Relaxed structures from a DFT study of the gas-phase protolysis Ru(EtCp)(dmpd) + CH3OH → Ru(CH3O)(dmpd) + EtCpH; EtCpH: 1-ethylcyclopentadiene, dmpd: 2,4-dimethylpentadienyl

They can include metastable forms and fragments. Learned potentials proposed many of the starting structures.

A free molecule (8 C, 14 H, 1 O and 1 Ru atoms, singlet), relaxed in ωB97X-D3(BJ):
24
pbc="F F F"
Ru -0.058 0.414 -0.567
C -1.145 -1.261 -0.08
H -0.54 -2.163 0.047
H -2.055 -1.444 -0.666
C -1.307 -0.306 0.99
C -2.676 0.243 1.327
H -3.304 0.291 0.424
H -2.622 1.25 1.767
H -3.185 -0.422 2.045
C -0.172 0.277 1.623
H -0.383 1.096 2.318
C 1.169 0.199 1.146
C 1.524 -0.72 0.091
H 1.306 -1.789 0.168
H 2.498 -0.522 -0.375
C 2.163 1.23 1.632
H 2.832 1.534 0.813
H 1.667 2.128 2.029
H 2.793 0.802 2.43
C 0.308 -0.199 -3.465
H 0.269 0.341 -4.428
H 1.315 -0.642 -3.358
H -0.426 -1.024 -3.5
O 0.028 0.688 -2.41

The products' complex (15 C, 24 H, 1 O and 1 Ru atoms, singlet), relaxed in ωB97X-D3(BJ):
41
pbc="F F F"
Ru 0.351 -0.262 0.231
C 0.801 -1.725 1.74
H 1.338 -2.624 1.421
H -0.093 -1.926 2.326
C 1.598 -0.576 1.975
C 3.105 -0.682 1.953
H 3.457 -1.07 2.922
H 3.596 0.286 1.777
H 3.427 -1.391 1.175
C 1.009 0.726 2.078
H 1.71 1.564 2.147
C -0.353 1.074 1.81
C -1.342 0.092 1.535
H -2.276 0.479 1.116
H -1.479 -0.782 2.168
C -0.688 2.539 1.649
H -1.176 2.902 2.568
H -1.396 2.682 0.82
H 0.202 3.16 1.469
C -2.564 0.321 -2.211
H -2.351 -0.58 -2.803
H -3.482 0.787 -2.604
H -2.747 -0.012 -1.18
C -1.398 1.308 -2.262
H -1.633 2.2 -1.656
H -1.272 1.668 -3.3
C -0.078 0.744 -1.814
C 0.88 1.452 -1.076
H 0.767 2.46 -0.678
C 2.014 0.588 -0.867
H 2.917 0.853 -0.32
C 1.716 -0.647 -1.481
H 2.405 -1.494 -1.505
C 0.613 -0.427 -2.501
H 0.997 -0.142 -3.501
C -1.722 -2.45 -0.084
H -1.441 -2.913 0.888
H -2.613 -1.814 0.119
H -2.068 -3.279 -0.736
O -0.688 -1.784 -0.719
H -0.043 -1.302 -2.587
